Relaxed structures: Fm-3m HoTe(100) on Pm-3m YPd3(100)

8 cells of HoTe(100) on 9 of YPd3(100), with [010] along [010]; the film is strained by +0.6% and +0.6% in the plane and +0.1% along its normal. The learned potential PET-MAD placed the film on the substrate, for up to three pairs of terminations. DFT then relaxed up to 6 Å on each side of the interface, with the rest of the substrate held and the rest of the film rigid, and the same atoms of each slab alone.

The interface (32 Ho, 81 Pd, 32 Te and 27 Y atoms), relaxed in r2SCAN+rVV10:
172
Lattice="12.2489 0 0 0 12.2489 0 0 0 35.84" pbc="T T F"
Y 0 0.004 6.601
Y 4.083 0.004 6.601
Y 8.166 0.004 6.601
Y 0 4.087 6.601
Y 4.083 4.087 6.601
Y 8.166 4.087 6.601
Y 0 8.169 6.601
Y 4.083 8.169 6.601
Y 8.166 8.169 6.601
Pd 2.039 2.042 6.841
Pd 6.122 2.042 6.841
Pd 10.205 2.042 6.841
Pd 2.039 6.125 6.841
Pd 6.122 6.125 6.841
Pd 10.205 6.125 6.841
Pd 2.039 10.208 6.841
Pd 6.122 10.208 6.841
Pd 10.205 10.208 6.841
Pd 2.04 0.001 8.687
Pd 6.123 0.001 8.687
Pd 10.206 0.001 8.687
Pd -0.001 2.042 8.686
Pd 4.082 2.042 8.686
Pd 8.165 2.042 8.686
Pd 2.04 4.084 8.687
Pd 6.123 4.084 8.687
Pd 10.206 4.084 8.687
Pd -0.001 6.125 8.686
Pd 4.082 6.125 8.686
Pd 8.165 6.125 8.686
Pd 2.04 8.167 8.687
Pd 6.123 8.167 8.687
Pd 10.206 8.167 8.687
Pd -0.001 10.208 8.686
Pd 4.082 10.208 8.686
Pd 8.165 10.208 8.686
Pd 2.04 2.043 10.749
Pd 6.123 2.043 10.749
Pd 10.206 2.043 10.749
Pd 2.04 6.126 10.749
Pd 6.123 6.126 10.749
Pd 10.206 6.126 10.749
Pd 2.04 10.209 10.749
Pd 6.123 10.209 10.749
Pd 10.206 10.209 10.749
Y 4.08 0 10.756
Y 8.163 0 10.756
Y 12.246 0 10.756
Y 4.08 4.083 10.756
Y 8.163 4.083 10.756
Y 12.246 4.083 10.756
Y 4.08 8.166 10.756
Y 8.163 8.166 10.756
Y 12.246 8.166 10.756
Pd 2.068 0.016 12.784
Pd 6.112 0.026 12.806
Pd 0.035 2.043 12.773
Pd 4.1 2.042 12.829
Pd 8.126 2.043 12.796
Pd 2.065 4.068 12.786
Pd 6.115 4.059 12.808
Pd 10.199 4.121 12.785
Pd 4.084 6.082 12.759
Pd 8.184 6.132 12.803
Pd 12.225 6.149 12.792
Pd 1.994 8.166 12.759
Pd 6.164 8.166 12.76
Pd 10.206 8.163 12.828
Pd 8.183 10.197 12.799
Pd 12.227 10.18 12.788
Pd 4.084 10.251 12.759
Pd 10.199 12.212 12.781
Pd 10.216 2.039 14.645
Y 4.067 8.168 14.562
Y 0.052 4.141 14.731
Y 0.057 12.186 14.719
Y 8.129 4.114 14.798
Pd 2.025 6.119 14.799
Pd 6.133 6.111 14.787
Pd 2.027 10.213 14.801
Pd 6.133 10.222 14.79
Y 8.124 12.214 14.786
Y 4.084 0.046 14.896
Pd 2.071 2.041 14.91
Y 4.082 4.036 14.891
Y 8.217 8.166 14.876
Y 12.202 8.165 14.911
Pd 6.14 2.042 15.033
Pd 10.204 6.13 14.976
Pd 10.206 10.192 14.952
Pd 10.274 0.089 16.693
Pd 12.22 2.028 16.654
Pd 10.276 3.957 16.721
Pd 4.064 6.235 16.676
Pd 2.139 8.169 16.718
Pd 6.02 8.169 16.655
Pd 4.067 10.098 16.687
Pd 8.378 2.027 16.799
Pd 1.998 4.089 16.985
Pd 6.097 4.199 17.01
Pd 0.031 6.091 17.01
Pd 8.094 6.145 16.994
Pd 0.015 10.249 17.004
Pd 8.12 10.201 16.993
Pd 6.108 12.142 17.014
Pd 1.993 12.243 16.984
Pd 4.051 2.042 17.134
Pd 10.197 8.169 17.143
Ho 6.671 2.059 18.688
Ho 3.962 4.976 18.849
Ho 10.085 5.359 18.817
Ho 0.684 8.187 18.794
Ho 3.961 11.414 18.832
Ho 7.117 8.187 18.898
Ho 10.078 11.085 18.874
Ho 0.915 2.067 18.976
Te 9.982 2.082 19.476
Te 3.922 8.192 19.512
Te 0.894 5.117 19.594
Te 7.027 5.121 19.604
Te 0.89 11.26 19.588
Te 7.024 11.25 19.606
Te 3.832 2.068 19.86
Te 10.039 8.213 19.87
Ho 10.033 2.071 22.533
Ho 3.93 8.191 22.541
Ho 0.869 5.13 22.613
Ho 6.993 5.126 22.611
Ho 0.869 11.251 22.61
Ho 6.993 11.255 22.613
Te 0.842 2.066 22.709
Ho 3.924 2.066 22.736
Te 6.989 2.066 22.749
Te 3.931 5.137 22.725
Te 10.055 5.121 22.726
Te 0.878 8.19 22.731
Te 6.983 8.19 22.722
Ho 10.059 8.193 22.742
Te 3.93 11.243 22.727
Te 10.056 11.266 22.719
Te 3.925 2.066 25.602
Te 10.05 2.066 25.602
Te 0.863 5.128 25.602
Te 6.988 5.128 25.602
Te 3.925 8.19 25.602
Te 10.05 8.19 25.602
Te 0.863 11.252 25.602
Te 6.988 11.252 25.602
Ho 0.864 2.064 26.099
Ho 6.988 2.064 26.099
Ho 3.926 5.126 26.099
Ho 10.05 5.126 26.099
Ho 0.864 8.188 26.099
Ho 6.988 8.188 26.099
Ho 3.926 11.25 26.099
Ho 10.05 11.25 26.099
Ho 3.922 2.069 28.547
Ho 10.046 2.069 28.547
Ho 0.86 5.131 28.547
Ho 6.984 5.131 28.547
Ho 3.922 8.193 28.547
Ho 10.046 8.193 28.547
Ho 0.86 11.255 28.547
Ho 6.984 11.255 28.547
Te 0.86 2.068 29.208
Te 6.985 2.068 29.208
Te 3.923 5.131 29.208
Te 10.047 5.131 29.208
Te 0.86 8.193 29.208
Te 6.985 8.193 29.208
Te 3.923 11.255 29.208
Te 10.047 11.255 29.208

The strained slab of Fm-3m HoTe(100) alone (32 Ho and 32 Te atoms), relaxed in r2SCAN+rVV10:
64
Lattice="12.2489 0 0 0 12.2489 0 0 0 23.04" pbc="T T F"
Te 3.924 2.066 6.531
Te 10.048 2.066 6.534
Te 0.865 5.134 6.532
Te 6.989 5.133 6.533
Te 3.924 8.19 6.534
Te 10.048 8.19 6.529
Te 0.865 11.259 6.531
Te 6.989 11.258 6.53
Ho 0.862 2.072 7.264
Ho 6.985 2.07 7.264
Ho 3.926 5.127 7.263
Ho 10.052 5.129 7.264
Ho 0.859 8.197 7.264
Ho 6.987 8.197 7.264
Ho 3.927 11.252 7.264
Ho 10.051 11.251 7.264
Ho 3.929 2.071 9.612
Ho 10.054 2.071 9.614
Ho 0.862 5.125 9.613
Ho 6.988 5.127 9.614
Ho 3.93 8.197 9.614
Ho 10.054 8.196 9.611
Ho 0.862 11.249 9.612
Ho 6.987 11.251 9.612
Te 0.867 2.064 10.244
Te 6.991 2.065 10.244
Te 3.925 5.133 10.243
Te 10.05 5.133 10.244
Te 0.867 8.188 10.244
Te 6.992 8.19 10.244
Te 3.925 11.258 10.244
Te 10.049 11.257 10.244
Te 3.93 2.066 12.906
Te 10.055 2.066 12.906
Te 0.868 5.128 12.906
Te 6.993 5.128 12.906
Te 3.93 8.19 12.906
Te 10.055 8.19 12.906
Te 0.868 11.252 12.906
Te 6.993 11.252 12.906
Ho 0.869 2.064 13.404
Ho 6.993 2.064 13.404
Ho 3.931 5.126 13.404
Ho 10.056 5.126 13.404
Ho 0.869 8.188 13.404
Ho 6.993 8.188 13.404
Ho 3.931 11.25 13.404
Ho 10.056 11.25 13.404
Ho 3.927 2.069 15.852
Ho 10.052 2.069 15.852
Ho 0.865 5.131 15.852
Ho 6.989 5.131 15.852
Ho 3.927 8.193 15.852
Ho 10.052 8.193 15.852
Ho 0.865 11.255 15.852
Ho 6.989 11.255 15.852
Te 0.865 2.068 16.513
Te 6.99 2.068 16.513
Te 3.928 5.131 16.513
Te 10.052 5.131 16.513
Te 0.865 8.193 16.513
Te 6.99 8.193 16.513
Te 3.928 11.255 16.513
Te 10.052 11.255 16.513

The interface (32 Ho, 81 Pd, 32 Te and 27 Y atoms), relaxed in r2SCAN+rVV10:
172
Lattice="12.2489 0 0 0 12.2489 0 0 0 35.84" pbc="T T F"
Pd 2.039 0.003 6.622
Pd 6.122 0.003 6.622
Pd 10.205 0.003 6.622
Pd 4.081 2.044 6.622
Pd 8.164 2.044 6.622
Pd 12.247 2.044 6.622
Pd 2.039 4.086 6.622
Pd 6.122 4.086 6.622
Pd 10.205 4.086 6.622
Pd 4.081 6.127 6.622
Pd 8.164 6.127 6.622
Pd 12.247 6.127 6.622
Pd 2.039 8.169 6.622
Pd 6.122 8.169 6.622
Pd 10.205 8.169 6.622
Pd 4.081 10.21 6.622
Pd 8.164 10.21 6.622
Pd 12.247 10.21 6.622
Y 0.001 0.003 8.566
Y 4.083 0.003 8.566
Y 8.166 0.003 8.566
Pd 2.041 2.045 8.6
Pd 6.124 2.045 8.6
Pd 10.207 2.045 8.6
Y 0.001 4.086 8.566
Y 4.083 4.086 8.566
Y 8.166 4.086 8.566
Pd 2.041 6.128 8.6
Pd 6.124 6.128 8.6
Pd 10.207 6.128 8.6
Y 0.001 8.169 8.566
Y 4.083 8.169 8.566
Y 8.166 8.169 8.566
Pd 2.041 10.211 8.6
Pd 6.124 10.211 8.6
Pd 10.207 10.211 8.6
Pd 2.041 0 10.633
Pd 6.123 0 10.633
Pd 10.206 0 10.633
Pd 0 2.043 10.633
Pd 4.083 2.043 10.633
Pd 8.166 2.043 10.633
Pd 2.041 4.083 10.633
Pd 6.123 4.083 10.633
Pd 10.206 4.083 10.633
Pd 0 6.126 10.633
Pd 4.083 6.126 10.633
Pd 8.166 6.126 10.633
Pd 2.041 8.166 10.633
Pd 6.123 8.166 10.633
Pd 10.206 8.166 10.633
Pd 0 10.209 10.633
Pd 4.083 10.209 10.633
Pd 8.166 10.209 10.633
Y 4.088 0.012 12.613
Y 8.149 0.016 12.645
Y 12.237 0.014 12.618
Y 0.008 4.077 12.618
Y 8.153 4.077 12.614
Y 4.088 8.158 12.618
Y 8.152 8.178 12.616
Y 12.247 8.168 12.588
Pd 2.045 2.05 12.666
Pd 6.12 2.045 12.693
Pd 10.2 2.041 12.663
Y 4.091 4.074 12.65
Pd 2.062 6.104 12.663
Pd 6.115 6.121 12.666
Pd 10.203 6.126 12.663
Pd 2.039 10.212 12.662
Pd 6.125 10.215 12.663
Pd 10.181 10.234 12.661
Pd 2.043 0.029 14.684
Pd 10.182 0.035 14.736
Pd 12.246 2.051 14.731
Pd 2.052 4.061 14.748
Pd 10.198 4.064 14.681
Pd 0.033 6.136 14.665
Pd 4.104 6.111 14.747
Pd 8.134 6.123 14.682
Pd 2.028 8.133 14.665
Pd 6.119 8.169 14.728
Pd 10.207 8.211 14.66
Pd 4.099 10.217 14.68
Pd 8.131 10.231 14.736
Pd 12.204 10.207 14.661
Pd 6.088 0.005 14.757
Pd 4.075 2.018 14.764
Pd 8.159 2.076 14.757
Pd 6.145 4.089 14.763
Y 12.184 4.149 16.62
Pd 10.254 6.193 16.595
Y 8.216 8.121 16.616
Y 4.023 8.233 16.613
Pd 1.964 10.152 16.601
Y 0.045 12.205 16.613
Y 8.095 0.065 16.705
Y 4.127 4.032 16.72
Y 8.251 4.175 16.669
Pd 2.101 6.076 16.739
Y 12.231 8.173 16.66
Pd 10.133 10.292 16.726
Y 3.99 12.16 16.666
Pd 10.247 1.966 16.831
Pd 6.114 2.054 16.846
Pd 6.042 6.179 16.84
Pd 6.196 10.161 16.832
Pd 1.983 2.118 16.851
Te 1.559 0.639 19.294
Te 10.503 3.472 19.255
Te 7.463 6.56 19.274
Te 1.391 6.707 19.258
Te 10.714 9.641 19.257
Te 4.64 9.882 19.264
Ho 10.512 6.509 19.546
Ho 1.602 9.838 19.553
Te 7.627 0.487 19.666
Ho 10.666 0.467 19.744
Te 4.424 3.707 19.699
Ho 7.64 9.699 19.747
Ho 1.405 3.643 19.778
Ho 4.456 6.726 19.777
Ho 4.611 0.706 19.891
Ho 7.428 3.505 19.88
Ho 1.434 0.559 22.335
Ho 10.638 3.612 22.305
Ho 1.444 6.678 22.333
Ho 7.56 6.683 22.322
Ho 4.498 9.716 22.31
Ho 10.62 9.739 22.333
Ho 7.577 0.543 22.583
Ho 4.504 3.603 22.601
Te 10.626 6.674 22.733
Te 1.436 9.741 22.735
Te 10.648 0.558 22.813
Te 1.422 3.616 22.83
Te 4.505 6.685 22.83
Te 7.553 9.717 22.815
Te 4.481 0.508 22.879
Te 7.599 3.638 22.875
Te 1.441 0.548 25.54
Te 7.565 0.548 25.54
Te 4.503 3.61 25.54
Te 10.627 3.61 25.54
Te 1.441 6.672 25.54
Te 7.565 6.672 25.54
Te 4.503 9.734 25.54
Te 10.627 9.734 25.54
Ho 4.504 0.546 26.037
Ho 10.628 0.546 26.037
Ho 1.441 3.608 26.037
Ho 7.566 3.608 26.037
Ho 4.504 6.67 26.037
Ho 10.628 6.67 26.037
Ho 1.441 9.733 26.037
Ho 7.566 9.733 26.037
Ho 1.437 0.551 28.485
Ho 7.562 0.551 28.485
Ho 4.499 3.613 28.485
Ho 10.624 3.613 28.485
Ho 1.437 6.675 28.485
Ho 7.562 6.675 28.485
Ho 4.499 9.738 28.485
Ho 10.624 9.738 28.485
Te 4.5 0.551 29.146
Te 10.624 0.551 29.146
Te 1.438 3.613 29.146
Te 7.562 3.613 29.146
Te 4.5 6.675 29.146
Te 10.624 6.675 29.146
Te 1.438 9.737 29.146
Te 7.562 9.737 29.146
